Relaxed structures: amorphous SiO2/HfO2 with an oxide layer of 50% Na and 50% V

Each slab has the added oxide between SiO2 below and HfO2 above. Learned potentials melted, quenched and relaxed it. DFT then relaxed only its middle, for up to 12 steps.

A slab (Hf24Na4O108Si24V4), relaxed in r2SCAN:
164
Lattice="10.5 0 0 0 10.5 0 0 0 29" pbc="T T F"
O 8.038 7.598 5.355
O 1.297 8.131 5.44
O 9.515 9.741 5.378
O 1.598 0.231 5.605
O 1.614 5.299 5.558
O 8.597 4.931 5.74
O 6.602 9.758 5.834
O 2.584 2.646 5.854
Si 0.568 9.525 5.938
Si 8.099 9.102 5.985
O 4.185 0.449 6.316
Si 8.619 6.443 6.319
Si 1.216 6.733 6.281
Si 2.69 1.112 6.437
O 0.085 3.268 6.352
Si 1.607 3.85 6.362
O 10.165 6.702 6.72
Si 9.147 3.828 6.816
O 7.977 2.748 6.982
Si 5.559 10.349 6.974
O 2.138 6.81 7.616
O 8.351 9.051 7.597
O 0.426 9.484 7.564
O 6.371 1.012 7.721
O 7.773 6.522 7.692
O 2.039 4.202 7.881
O 2.243 1.185 8.007
O 9.152 0.88 8.182
Si 7.746 1.691 8.177
O 5.19 9.317 8.205
O 9.245 4.48 8.324
Si 9.56 9.828 8.352
Si 2.451 5.575 8.629
Si 8.066 5.465 8.872
O 4.051 5.562 8.874
O 6.657 4.666 8.951
Si 2.333 0.971 9.618
O 7.491 2.196 9.692
Si 5.266 4.964 9.753
Si 5.026 9.742 9.802
O 3.709 0.166 9.931
O 1.545 5.68 9.921
O 9.525 9.355 9.896
O 1.025 0.272 10.268
O 8.735 5.937 10.277
O 2.453 2.385 10.379
O 4.738 3.574 10.359
O 6.361 10.476 10.466
O 4.794 8.465 10.734
Si 7.349 1.183 10.937
O 5.425 6.021 10.967
Si 10.219 10.264 11.127
Si 3.474 3.186 11.308
O 8.889 0.793 11.397
Si 1.818 5.742 11.503
Si 9.346 5.174 11.647
O 9.436 3.591 11.727
O 2.877 6.976 11.712
Si 4.529 7.181 11.681
Na 8.411 7.929 11.92
O 2.654 4.425 11.971
O 0.307 5.865 12.077
O 6.878 1.944 12.309
O 10.368 9.302 12.38
O 4.228 2.381 12.488
O 8.201 5.713 12.651
O 0.616 1.526 12.753
Si 5.675 2.705 13.181
O 5.047 7.345 13.18
Na 2.053 8.85 13.218
Hf 9.217 2.244 13.289
O 5.971 4.286 13.254
Si 7.381 4.956 13.858
O 3.863 10.295 13.958
O 8.659 0.301 14.082
O 8.873 8.042 14.13
Si 1.033 1.323 14.317
O 8.199 3.631 14.27
V 9.663 9.507 14.454
O 5.487 2.018 14.633
O 2.703 7.106 14.56
O 0.899 10.224 14.639
O 2.474 1.96 14.793
V 3.993 1.047 14.942
O 7.164 6.096 14.927
V 4.302 7.174 14.869
O 10.384 2.253 14.989
Na 2.567 4.555 15.655
O 4.678 8.549 15.776
O 4.58 5.809 15.869
Hf 8.332 7.182 16.165
O 9.601 9.086 16.18
O 10.036 5.994 16.32
O 4.17 0.647 16.602
O 7.147 8.523 17.228
Na 10.42 2.31 17.387
O 3.894 3.784 17.504
O 1.263 4.349 17.506
O 7.205 6.132 17.504
Hf 5.256 9.293 17.599
O 1.028 0.243 17.67
O 6.375 0.563 17.715
O 6.437 3.7 17.681
O 1.466 7.374 17.747
Hf 5.215 5.449 17.836
V 0.16 5.671 17.916
Hf 5.139 2.18 17.982
Hf 0.103 8.994 18.028
O 4.754 7.408 18.236
O 9.377 7.273 18.331
O 9.425 4.746 18.653
O 8.718 2.119 18.835
O 3.605 9.502 18.826
Hf 7.505 7.496 19.082
O 9.036 9.59 19.115
Hf 2.22 0.493 19.23
O 3.618 1.997 19.225
Hf 7.742 3.812 19.21
Hf 2.457 3.892 19.15
Hf 2.826 7.447 19.228
Hf 7.695 0.482 19.255
O 3.698 5.538 19.321
O 6.376 9.191 19.638
O 6.296 2.218 19.732
O 1.169 2.283 19.674
O 1.181 5.718 19.653
O 6.521 5.655 19.715
O 1.254 9.121 19.739
O 2.335 0.445 21.327
O 7.585 0.445 21.331
O 2.333 3.945 21.329
O 7.585 3.944 21.333
O 2.335 7.445 21.325
O 7.587 7.443 21.331
O 5.057 0.445 21.523
O 10.307 0.445 21.519
O 5.055 3.943 21.523
O 10.305 3.945 21.523
O 5.059 7.444 21.522
O 10.306 7.445 21.522
Hf 0.921 2.196 21.81
Hf 6.173 2.195 21.815
Hf 0.92 5.696 21.809
Hf 6.172 5.693 21.813
Hf 0.922 9.195 21.808
Hf 6.173 9.194 21.813
Hf 3.585 0.443 22.913
Hf 8.838 0.443 22.914
Hf 3.584 3.942 22.913
Hf 8.835 3.944 22.917
Hf 3.586 7.443 22.91
Hf 8.836 7.444 22.915
O 2.29 2.196 23.285
O 4.732 2.193 23.34
O 7.542 2.196 23.29
O 9.983 2.193 23.337
O 2.289 5.699 23.284
O 4.73 5.692 23.335
O 7.54 5.696 23.289
O 9.982 5.695 23.338
O 2.291 9.198 23.282
O 4.732 9.193 23.335
O 7.541 9.197 23.288
O 9.984 9.195 23.335

A slab (Hf24Na4O108Si24V4), relaxed in r2SCAN:
164
Lattice="10.5 0 0 0 10.5 0 0 0 29" pbc="T T F"
O 3.55 8.438 5.141
O 6.117 7.909 5.202
O 0.806 8.001 5.335
O 8.722 7.001 5.373
O 2.307 5.9 5.582
O 5.354 0.035 5.8
O 6.654 5.325 5.843
Si 2.321 7.546 5.763
Si 4.986 8.916 5.827
Si 7.18 6.887 5.933
O 6.625 2.439 6.205
Si 10.06 7.42 6.239
Si 6.469 0.862 6.725
O 7.717 10.283 6.669
O 0.992 3.598 6.776
Si 6.401 3.985 6.786
Si 1.484 5.181 6.83
O 0.138 6.085 7
O 9.618 8.591 7.291
O 4.889 4.062 7.355
O 7.299 7.582 7.419
O 2.421 7.739 7.378
O 4.834 8.659 7.434
Si 8.091 9.01 7.656
O 7.447 4.266 7.985
Si 1.266 2.675 8.111
O 2.571 5.163 8.056
O 0.709 1.144 8.223
Si 3.432 8.661 8.228
O 2.777 10.134 8.221
O 6.251 1.048 8.35
O 2.889 2.609 8.302
Si 3.678 4.028 8.422
O 7.737 9.522 9.146
Si 1.52 0.079 9.18
O 0.628 3.558 9.343
Na 0.88 6.12 9.405
Si 7.527 4.834 9.487
O 3.792 7.978 9.602
Si 6.8 0.258 9.7
O 0.691 9.273 9.734
O 8.783 5.837 9.757
O 4.089 4.225 9.952
O 6.201 5.62 9.961
O 7.788 3.545 10.36
O 2.005 0.815 10.506
O 5.478 10.292 10.498
O 7.706 1.067 10.754
Si 0.496 3.483 10.99
Si 5.043 5.064 10.982
O 1.875 7.367 11.117
Si 3.477 7.673 11.15
Si 0.659 8.459 11.178
Si 9.29 6.024 11.316
O 9.838 7.544 11.28
O 9.874 2.401 11.376
O 0.074 5.003 11.421
Si 8.226 2.445 11.45
O 1.95 3.115 11.608
O 4.224 6.332 11.569
Si 2.344 1.552 11.919
O 3.854 8.969 12.014
Si 4.82 10.292 11.991
O 3.883 1.118 12.209
O 5.645 4.186 12.165
O 8.199 5.741 12.449
O 0.923 9.344 12.435
O 7.761 2.898 12.898
O 1.359 1.206 13.137
O 5.994 10.134 13.075
V 6.969 4.771 13.399
Si 0.738 10.314 13.73
O 5.878 6.041 13.912
O 9.71 10.224 14.14
Si 6.119 9.973 14.714
O 3.686 8.19 14.801
O 7.606 4.419 14.866
O 1.679 9.931 14.963
Na 8.446 2.177 15.096
V 4.844 7.092 15.101
O 6.216 8.345 15.096
O 3.5 5.643 15.184
O 4.792 0.163 15.285
O 7.43 0.111 15.357
Na 8.705 6.155 15.918
O 10.096 7.936 16.113
Hf 9.159 9.775 16.061
Hf 3.173 10.028 16.187
O 5.167 4.05 16.328
O 10.023 0.942 16.492
V 3.722 4.902 16.696
O 4.896 6.846 16.833
O 2.459 3.803 16.981
O 2.578 0.983 17.331
O 2.347 8.839 17.656
O 8.003 2.953 17.773
O 10.031 5.81 17.783
Hf 0.587 7.646 17.815
O 7.69 9.107 17.753
O 7.23 6.01 17.908
O 2.2 6.141 17.862
O 4.961 9.73 17.936
Hf 6.377 4.051 17.984
Hf 0.729 0.788 18.126
O 10.253 9.495 18.066
Hf 6.162 7.817 18.192
O 5.439 2.165 18.288
Hf 0.921 4.465 18.345
O 0.2 2.655 18.378
O 4.535 4.894 18.608
V 5.613 0.614 18.886
Na 3.332 2.494 19.342
Hf 8.897 2.666 19.525
Hf 8.628 5.972 19.498
O 9.797 7.623 19.542
O 4.586 7.723 19.501
Hf 3.18 9.391 19.496
Hf 8.746 9.418 19.51
Hf 3.305 6.128 19.602
O 9.59 0.765 19.654
O 7.08 0.48 19.821
O 1.83 0.366 19.884
O 7.208 4.195 19.931
O 2.067 4.429 19.945
O 9.855 4.412 19.878
O 7.244 7.715 19.944
O 1.986 7.743 19.982
O 4.464 0.536 20.065
O 3.113 2.447 21.629
O 8.362 2.445 21.627
O 3.114 5.936 21.627
O 8.362 5.942 21.627
O 3.116 9.437 21.623
O 8.368 9.439 21.627
O 0.583 2.44 21.818
O 5.833 2.442 21.821
O 0.584 5.939 21.818
O 5.834 5.94 21.823
O 0.588 9.44 21.825
O 5.839 9.438 21.816
Hf 1.7 0.691 22.108
Hf 6.951 0.692 22.103
Hf 1.703 4.191 22.11
Hf 6.952 4.191 22.11
Hf 1.703 7.689 22.105
Hf 6.954 7.689 22.109
Hf 4.365 2.44 23.214
Hf 9.614 2.44 23.212
Hf 4.365 5.938 23.215
Hf 9.616 5.939 23.212
Hf 4.368 9.437 23.207
Hf 9.615 9.439 23.214
O 0.259 0.691 23.637
O 3.068 0.692 23.579
O 5.51 0.687 23.628
O 8.316 0.694 23.58
O 0.263 4.188 23.635
O 3.069 4.197 23.588
O 5.513 4.187 23.639
O 8.32 4.197 23.585
O 0.265 7.687 23.635
O 3.072 7.69 23.578
O 5.515 7.691 23.636
O 8.322 7.692 23.584

A slab (Hf24Na4O108Si24V4), relaxed in r2SCAN:
164
Lattice="10.5 0 0 0 10.5 0 0 0 29" pbc="T T F"
O 10.174 3.996 5.268
O 0.719 6.55 5.336
O 10.313 9.225 5.429
O 7.575 3.194 5.57
O 2.319 4.42 5.646
O 6.128 1.006 5.746
O 9.475 1.37 5.659
O 4.923 3.544 5.921
Si 0.816 5 5.9
Si 9.132 2.937 5.976
Si 0.765 8.012 6.039
O 2.261 8.677 6.1
Si 6.217 2.586 6.247
O 4.152 6.164 6.189
Si 10.264 0.127 6.313
O 5.412 8.695 6.323
Si 3.755 4.588 6.419
O 3.888 0.28 6.499
O 1.303 0.606 6.529
Si 5.433 10.312 6.64
Si 2.505 10.096 6.902
Si 4.936 7.294 7.065
O 0.504 5.069 7.498
O 6.242 6.45 7.512
O 9.269 3.171 7.581
O 0.287 7.834 7.584
O 9.679 10.195 7.776
O 6.409 2.52 7.872
O 8.171 8.088 7.933
O 3.454 4.271 7.983
O 6.099 10.469 8.123
Si 9.619 8.668 8.334
Si 9.75 4.507 8.366
O 4.032 7.667 8.369
O 8.523 5.543 8.492
Si 7.463 6.754 8.505
O 2.544 9.824 8.494
Si 6.594 1.3 8.933
O 8.179 1.233 9.407
Na 0.009 1.261 9.362
Si 3.365 8.72 9.443
Si 3.173 4.161 9.561
O 10.204 3.912 9.796
O 2.195 2.824 9.902
O 6.816 7.041 9.921
O 9.784 8.704 9.927
O 2.003 5.134 10.25
O 4.538 4.352 10.373
O 2.386 7.856 10.378
O 4.432 9.48 10.429
O 6.092 1.382 10.488
Si 1.087 3.841 10.652
Si 7.644 0.998 10.984
O 7.789 9.918 11.201
Si 9.066 8.893 11.411
Si 6.886 7.015 11.54
Si 4.795 4.998 11.88
Si 2.597 7.366 11.946
O 8.398 7.483 11.893
O 8.413 1.979 11.96
O 6.308 5.572 11.967
Si 4.745 9.214 12.046
O 0.648 3.309 12.103
O 3.731 6.194 12.055
O 5.872 8.087 12.151
O 8.737 4.733 12.383
O 10.059 9.601 12.402
O 1.226 6.964 12.626
O 3.31 8.706 12.612
V 9.36 3.328 12.705
O 4.638 3.8 12.91
O 5.211 10.389 13.05
O 7.747 0.027 14.091
Si 6.174 0.331 14.35
O 9.472 3.106 14.349
O 0.604 0.957 14.371
O 5.87 1.943 14.36
Si 4.654 3.043 14.357
O 0.959 5.003 14.384
Hf 9.758 10.004 14.41
Na 2.79 0.012 14.504
O 3.155 2.415 14.485
V 0.974 6.738 14.496
O 10.188 7.927 14.578
Hf 1.186 2.913 14.717
O 2.516 7.489 14.802
O 5.034 4.066 15.518
O 5.651 10.23 15.764
O 5.865 6.672 16.051
Na 8.092 1.897 16.282
O 9.174 10.109 16.318
Na 7.62 8.14 16.375
O 0.911 6.585 16.468
O 1.057 2.99 16.573
O 1.392 9.573 16.682
V 5.466 5.269 16.78
Hf 2.45 7.95 16.773
O 6.739 4.744 17.742
O 3.982 5.464 17.7
O 4.035 8.706 17.743
Hf 10.305 9.996 17.908
Hf 5.521 10.305 17.857
O 9.48 4.766 18.035
O 3.869 1.149 18.117
O 9.739 1.485 18.113
O 9.482 8.096 18.052
O 6.952 1.101 18.153
Hf 0.327 3.227 18.413
Hf 0.18 6.392 18.363
O 6.784 8.936 18.464
O 1.787 7.632 18.723
O 1.484 4.881 19.011
O 1.798 2.27 19.398
O 2.059 10.224 19.55
V 3.069 1.186 19.603
Hf 8.235 1.554 19.628
Hf 3.411 4.814 19.563
Hf 7.97 4.796 19.577
Hf 8.123 8.126 19.655
Hf 3.365 8.494 19.667
O 7.043 6.508 19.815
O 7.074 3.116 19.921
O 9.255 10.068 19.886
O 4.578 10.13 20.042
O 4.176 3.084 20.084
O 9.608 3.125 20.091
O 4.121 6.635 20.125
O 9.627 6.553 20.099
O 3.143 1.357 21.725
O 8.394 1.359 21.729
O 3.135 4.843 21.728
O 8.385 4.843 21.73
O 3.142 8.347 21.727
O 8.394 8.346 21.728
O 0.418 1.348 21.919
O 5.669 1.352 21.922
O 0.411 4.845 21.924
O 5.661 4.851 21.929
O 0.418 8.343 21.916
O 5.664 8.348 21.923
Hf 4.548 3.099 22.215
Hf 9.794 3.095 22.215
Hf 4.548 6.598 22.215
Hf 9.8 6.594 22.212
Hf 4.553 10.101 22.211
Hf 9.805 10.095 22.21
Hf 1.885 1.348 23.307
Hf 7.136 1.351 23.312
Hf 1.88 4.843 23.311
Hf 7.131 4.848 23.315
Hf 1.884 8.344 23.307
Hf 7.134 8.348 23.309
O 0.73 3.095 23.741
O 3.172 3.097 23.685
O 5.98 3.099 23.744
O 8.421 3.099 23.691
O 0.733 6.596 23.74
O 3.172 6.596 23.682
O 5.983 6.603 23.745
O 8.424 6.596 23.68
O 0.737 10.094 23.735
O 3.176 10.1 23.676
O 5.987 10.099 23.737
O 8.427 10.1 23.676

A slab (Hf24Na4O108Si24V4), relaxed in r2SCAN:
164
Lattice="10.5 0 0 0 10.5 0 0 0 29" pbc="T T F"
O 3.506 0.895 5.147
O 6.03 0.002 5.275
O 0.724 1.404 5.298
O 8.492 1.073 5.376
O 3.828 8.836 5.587
Si 4.524 10.298 5.811
Si 2.151 1.126 6.03
O 1.508 7.546 6.148
Si 7.138 0.727 6.22
Si 9.848 1.529 6.155
O 7.426 4.479 6.204
O 4.62 3.964 6.26
O 1.972 4.996 6.357
O 9.909 5.659 6.438
O 9.697 3.078 6.562
Si 2.565 8.672 6.631
O 6.497 2.115 6.791
Si 0.924 6.165 6.822
O 1.912 10.171 6.752
O 2.488 2.455 6.926
Si 6.124 3.7 6.863
Si 3.104 3.962 6.927
Si 8.919 4.444 6.91
O 4.598 0.019 7.449
O 7.571 10.186 7.404
O 9.974 0.565 7.468
O 3.237 8.404 8.105
Si 8.942 10.105 8.286
O 6.092 4.233 8.406
O 3.309 4.565 8.392
O 0.801 6.593 8.391
O 8.658 4.427 8.528
O 9.435 8.549 8.521
Si 4.135 9.627 8.734
Si 7.394 3.95 9.399
Si 10.429 7.557 9.361
O 5.183 8.671 9.498
O 3.655 0.32 9.743
O 7.561 2.424 9.746
O 8.449 0.06 9.776
Si 3.824 4.534 9.904
O 4.76 5.873 10.025
O 7.095 7.175 9.986
O 4.387 3.013 10.274
O 9.587 6.566 10.331
Si 5.507 7.295 10.268
O 0.893 8.437 10.322
Si 7.581 1.119 10.72
Si 4.411 1.409 10.733
O 7.522 4.791 10.785
O 5.931 0.871 10.873
O 2.55 4.817 10.881
Si 8.106 6.304 10.873
O 1.272 0.148 11.653
Si 1.412 9.033 11.725
O 5.348 7.568 11.844
O 2.943 8.59 11.993
O 8.267 1.194 12.133
O 3.539 1.359 12.122
O 1.401 2.872 12.192
Si 2.136 4.324 12.36
O 8.07 6.758 12.448
Si 1.96 1.351 12.535
Si 4.248 8.157 12.841
O 0.523 8.432 12.96
Na 8.746 9.743 13.083
O 3.437 4.381 13.348
O 1.302 5.422 13.259
Na 9.664 2.4 13.381
O 9.088 4.549 13.624
O 4.889 9.374 13.655
O 3.948 6.956 13.903
O 1.365 1.118 14.008
V 8.54 6.004 13.959
V 2.735 5.805 14.399
Na 5.219 3.704 14.52
Si 0.434 8.093 14.565
O 9.78 6.936 14.726
O 7.47 8.939 14.704
O 4.01 1.883 14.871
O 7.215 5.747 15.097
V 5.925 9.243 15.116
O 1.761 7.479 15.3
O 10.403 9.42 15.277
O 3.021 5.153 15.818
O 2.84 10.045 15.764
O 5.683 0.26 15.905
Hf 0.878 0.636 15.89
V 3.933 0.876 16.104
O 9.904 1.989 16.101
O 5.341 8.06 16.173
O 6.275 3.788 16.554
Si 7.112 5.156 16.613
O 2.239 1.889 16.739
Hf 2.455 8.285 17.314
O 8.477 4.786 17.429
Hf 9.483 2.993 17.742
O 6.616 6.281 17.66
Na 9.49 8.443 17.743
O 1.057 9.873 17.674
O 4.474 1.488 17.77
O 0.653 4.316 17.919
O 7.343 9.309 18.029
O 4.053 9.436 18.028
O 3.806 6.955 18.229
O 7.823 1.94 18.346
O 4.08 3.969 18.253
O 1.153 7.177 18.287
Hf 5.686 8.151 18.277
Hf 5.851 2.822 18.364
Hf 2.24 3.075 18.361
O 0.259 1.953 18.817
Hf 0.43 5.697 19.424
Hf 0.808 0.195 19.542
Hf 7.504 0.176 19.453
Hf 4.114 0.289 19.539
Hf 4.278 5.538 19.511
Hf 7.71 5.733 19.517
O 9.246 6.892 19.456
O 2.54 1.6 19.685
O 5.829 1.461 19.847
O 6.034 4.256 19.848
O 9.295 4.322 19.922
O 2.321 4.678 19.943
O 5.918 6.836 19.882
O 9.408 9.972 19.892
O 2.416 9.535 20.05
O 5.795 9.482 20
O 0.632 0.258 21.634
O 4.128 0.256 21.638
O 7.631 0.257 21.64
O 0.634 5.506 21.63
O 4.119 5.507 21.63
O 7.623 5.506 21.626
O 0.633 2.98 21.833
O 4.13 2.98 21.831
O 7.635 2.981 21.828
O 0.627 8.232 21.826
O 4.126 8.231 21.832
O 7.628 8.23 21.823
Hf 2.381 4.098 22.119
Hf 5.881 4.096 22.112
Hf 9.384 4.095 22.115
Hf 2.377 9.348 22.119
Hf 5.878 9.348 22.122
Hf 9.379 9.348 22.118
Hf 0.633 1.509 23.222
Hf 4.132 1.511 23.222
Hf 7.633 1.513 23.222
Hf 0.627 6.762 23.215
Hf 4.124 6.758 23.216
Hf 7.626 6.761 23.211
O 2.379 0.217 23.594
O 5.881 0.218 23.595
O 9.386 0.218 23.592
O 2.384 2.66 23.649
O 5.884 2.66 23.642
O 9.382 2.661 23.649
O 2.377 5.468 23.592
O 5.874 5.467 23.581
O 9.377 5.47 23.582
O 2.373 7.911 23.645
O 5.879 7.908 23.644
O 9.374 7.91 23.643

A slab (Hf24Na4O108Si24V4), relaxed in r2SCAN:
164
Lattice="10.5 0 0 0 10.5 0 0 0 29" pbc="T T F"
O 4.682 3.587 5.203
O 3.889 1.062 5.287
O 7.399 4.626 5.315
O 5.248 6.187 5.281
O 4.439 8.883 5.378
O 2.062 2.992 5.64
O 0.279 1.008 5.72
Si 5.783 4.693 5.699
Si 3.622 2.554 5.926
O 9.86 3.636 5.891
O 9.553 6.292 6.049
O 8.658 9.953 5.976
Si 5.192 7.603 6.075
Si 4.602 10.347 6.085
Si 0.587 2.57 6.212
Si 8.778 4.847 6.216
O 6.201 0.14 6.252
O 6.732 8.081 6.353
O 0.325 8.695 6.487
Si 10.162 10.208 6.517
Si 7.301 9.563 6.755
Si 10.303 7.266 7.141
O 5.727 4.439 7.291
O 4.367 7.405 7.446
O 3.867 2.398 7.546
O 4.069 10.345 7.63
O 0.714 2.523 7.828
O 8.222 4.952 7.762
O 1.017 6.368 7.757
O 10.142 0.188 8.071
Si 6.739 4.906 8.449
O 9.318 7.638 8.385
O 7.586 9.566 8.358
Si 4.22 1.172 8.572
Si 10.347 1.604 8.839
Si 4.479 6.776 8.919
O 3.239 5.711 9.047
O 6.009 6.222 9.047
O 8.924 2.334 9.12
Si 1.637 5.961 9.192
O 5.7 1.269 9.264
Si 8.529 8.665 9.341
O 6.828 3.874 9.658
O 3.172 1.157 9.791
O 0.931 4.654 9.878
O 1.304 7.216 10.174
O 4.284 7.782 10.165
O 0.543 1.387 10.267
Si 8.123 3.147 10.265
O 9.271 9.681 10.417
O 8.158 7.636 10.598
Si 6.147 1.143 10.829
O 9.045 4.263 10.982
O 6.449 10.109 11.195
O 7.414 2.07 11.273
Si 0.132 4.487 11.299
Si 3.443 0.861 11.368
O 3.502 9.79 11.566
O 4.852 1.613 11.732
Si 3.957 8.258 11.683
Si 9.015 8.603 11.658
Si 0.706 1.627 11.848
Si 1.157 7.195 11.796
O 0.497 3.188 12.165
O 0.56 5.742 12.212
O 10.476 8.209 12.245
O 2.26 1.426 12.288
O 2.672 7.466 12.336
O 5.319 8.198 12.576
O 10.254 0.659 12.723
Si 6.446 9.394 12.685
O 7.993 8.881 12.873
O 6.117 10.466 13.809
Na 6.156 2.515 13.896
V 10.123 0.568 14.529
O 3.36 10.034 14.823
Na 2.503 1.993 14.955
O 10.487 2.124 14.983
O 8.59 0.122 15.145
O 0.713 10.038 15.229
O 7.449 4.017 15.411
O 4.949 5.446 15.399
O 4.81 1.882 15.54
Hf 5.109 10.414 15.592
O 0.137 4.833 15.714
O 9.367 7.812 15.984
O 1.834 7.215 16.134
Hf 9.296 3.495 16.222
O 6.672 8.874 16.162
V 6.288 5.024 16.301
V 8.393 9.174 16.301
Hf 2.292 9.254 16.385
O 3.094 3.741 16.5
Hf 3.075 5.671 16.69
O 4.292 8.717 16.724
Hf 10.448 6.367 17.044
O 6.84 6.495 17.003
O 2.791 0.714 17.2
O 9.275 1.984 17.51
Hf 4.16 2.305 17.486
V 5.555 7.789 17.539
O 5.489 0.532 17.575
O 5.633 4.104 17.616
O 9.044 4.813 17.652
O 8.697 9.674 17.791
O 4.421 6.569 17.954
O 1.681 5.486 18.101
O 1.684 9.213 18.296
O 9.663 6.912 18.764
O 5.993 8.639 18.896
O 2.549 2.49 18.965
Hf 2.069 0.479 19.201
O 5.219 2.294 19.353
Hf 5.685 0.28 19.511
Hf 9.15 1.807 19.46
O 10.474 3.334 19.642
O 7.77 3.281 19.659
Hf 9.145 5.031 19.681
Hf 1.927 4.242 19.762
Hf 5.854 4.167 19.805
Na 8.456 8.533 19.861
Na 1.291 7.747 19.952
O 0.284 0.611 20.107
O 3.889 4.926 20.09
O 3.784 0.149 20.175
O 7.543 0.502 20.166
O 7.248 5.678 20.219
O 0.512 5.63 20.379
O 2.121 4.263 21.88
O 5.62 4.263 21.88
O 9.115 4.264 21.883
O 2.13 9.513 21.877
O 5.632 9.512 21.881
O 9.126 9.515 21.877
O 2.123 1.542 22.07
O 5.624 1.541 22.077
O 9.123 1.545 22.074
O 2.124 6.791 22.074
O 5.626 6.792 22.076
O 9.125 6.792 22.075
Hf 0.373 0.43 22.356
Hf 3.873 0.428 22.36
Hf 7.374 0.428 22.363
Hf 0.373 5.678 22.363
Hf 3.874 5.679 22.361
Hf 7.373 5.677 22.364
Hf 2.121 3.014 23.463
Hf 5.62 3.016 23.466
Hf 9.12 3.014 23.467
Hf 2.127 8.266 23.462
Hf 5.629 8.265 23.467
Hf 9.127 8.265 23.464
O 0.366 4.31 23.837
O 3.869 4.313 23.838
O 7.364 4.31 23.841
O 0.376 9.561 23.829
O 3.878 9.564 23.838
O 7.38 9.561 23.839
O 0.373 1.867 23.887
O 3.868 1.87 23.886
O 7.372 1.868 23.891
O 0.378 7.119 23.89
O 3.876 7.122 23.886
O 7.378 7.118 23.892

A slab (Hf24Na4O108Si24V4), relaxed in r2SCAN:
164
Lattice="10.5 0 0 0 10.5 0 0 0 29" pbc="T T F"
O 6.337 0.711 5.25
O 6.951 3.549 5.18
O 8.089 6.135 5.506
O 4.456 2.57 5.551
O 9.718 8.455 5.563
Si 6.037 2.273 5.692
O 7.079 8.586 5.732
O 1.895 8.942 5.714
O 0.237 0.528 5.857
Si 8.378 7.651 6.098
O 2.039 2.406 6.187
Si 7.242 4.876 6.153
O 3.613 6.975 6.242
Si 0.393 9.435 6.156
O 4.548 9.423 6.222
Si 6.135 9.835 6.172
O 5.799 5.492 6.546
Si 3.227 8.515 6.569
O 9.952 2.892 6.678
Si 0.662 1.818 6.763
Si 3.451 2.865 6.806
O 3.433 4.455 7.089
Si 4.321 5.8 7.112
O 6.229 2.314 7.289
O 8.01 4.345 7.497
O 8.595 7.397 7.685
O 6.647 10.227 7.669
O 0.296 9.447 7.769
Si 8.977 3.139 7.961
O 2.76 8.645 8.143
O 3.767 2.085 8.224
Si 6.831 1.205 8.29
O 0.946 1.65 8.374
O 8.358 1.677 8.392
O 4.397 6.359 8.609
Si 1.286 8.733 8.831
O 0.512 7.299 9.007
Si 9.331 7.333 9.127
O 9.855 3.501 9.283
O 5.886 1.292 9.618
Si 4.333 1.808 9.707
Si 0.584 2.491 9.723
O 8.639 8.622 9.868
O 8.843 6.038 9.994
O 1.826 3.423 10.199
Si 4.78 6.354 10.164
O 1.633 9.304 10.299
O 3.259 0.818 10.388
O 6.266 5.755 10.416
O 4.371 3.134 10.633
O 0.001 1.429 10.778
O 3.523 5.557 10.778
O 4.833 7.812 10.836
Si 3.08 4.034 11.045
Si 7.7 6.001 11.154
Si 2.528 10.213 11.314
Si 8.137 8.893 11.407
O 6.625 9.554 11.626
Na 8.742 2.912 11.681
O 7.866 7.383 12.002
O 9.377 9.722 11.984
Si 5.209 8.806 12.054
Si 10.3 0.571 12.222
O 3.799 9.644 12.188
O 0.064 4.232 12.267
O 7.777 4.807 12.251
O 1.421 0.152 12.433
O 2.795 4.061 12.632
O 9.504 1.51 13.168
V 1.191 4.206 13.407
O 5.401 8.166 13.529
V 7.486 4.861 14.061
O 1.204 2.636 14.187
O 5.935 5.724 14.37
O 0.972 5.525 14.488
O 7.316 3.366 14.646
Na 2.11 9.904 14.607
O 8.71 5.616 14.883
Si 5.634 7.277 14.868
O 0.022 9.586 14.998
Na 8.85 1.506 15.203
O 4.228 7.161 15.703
Na 4.431 4.71 15.879
O 6.796 7.717 15.851
V 1.209 2.665 15.968
O 10.236 3.593 16.112
O 1.869 1.043 16.157
Hf 10.399 5.78 16.229
O 2.416 3.781 16.301
Si 9.936 9.288 16.4
O 1.673 7.133 16.603
O 9.447 7.687 16.625
O 8.621 10.211 16.797
V 3.187 7.49 17.145
O 3.13 9.216 17.186
O 8.774 5.512 17.734
Hf 7.576 7.324 17.664
O 0.456 9.581 17.741
O 3.518 5.609 17.886
O 6.294 5.651 17.942
O 6.244 2.215 18.027
O 0.945 2.292 18.045
O 0.768 5.319 18.021
Hf 2.237 0.474 18.121
O 8.727 2.268 18.066
O 3.412 2.207 18.171
O 6.612 9.155 18.186
Hf 7.574 0.547 18.309
Hf 7.575 3.922 18.44
Hf 2.356 3.977 18.477
O 3.947 7.651 18.965
O 8.959 7.611 19.284
O 3.862 0.174 19.401
Hf 4.881 2.139 19.543
Hf 4.92 5.77 19.468
O 9.038 0.294 19.646
Hf 10.144 2.209 19.56
Hf 10.114 5.791 19.56
Hf 5.177 9.135 19.601
Hf 10.296 9.105 19.619
O 3.85 4.008 19.849
O 9.015 4.018 19.845
O 1.11 0.417 19.945
O 6.308 0.494 20.038
O 6.319 3.947 20.006
O 1.046 3.901 20.084
O 6.217 7.342 20.081
O 0.917 7.42 20.052
O 5.12 2.181 21.692
O 10.372 2.18 21.686
O 5.121 5.68 21.693
O 10.372 5.681 21.687
O 5.122 9.179 21.692
O 10.373 9.18 21.688
O 2.399 2.175 21.888
O 7.647 2.175 21.888
O 2.399 5.676 21.886
O 7.648 5.676 21.887
O 2.4 9.176 21.884
O 7.65 9.175 21.888
Hf 1.287 0.425 22.171
Hf 6.536 0.424 22.177
Hf 1.287 3.925 22.171
Hf 6.535 3.926 22.176
Hf 1.286 7.425 22.17
Hf 6.536 7.425 22.176
Hf 3.872 2.174 23.277
Hf 9.124 2.175 23.271
Hf 3.871 5.675 23.276
Hf 9.123 5.675 23.273
Hf 3.872 9.174 23.275
Hf 9.124 9.174 23.274
O 5.168 0.427 23.649
O 10.419 0.429 23.644
O 10.419 3.927 23.643
O 10.42 7.428 23.645
O 2.727 0.425 23.699
O 7.979 0.425 23.7
O 2.726 3.926 23.698
O 5.168 3.927 23.65
O 7.979 3.926 23.698
O 2.726 7.425 23.698
O 5.167 7.428 23.65
O 7.978 7.424 23.701
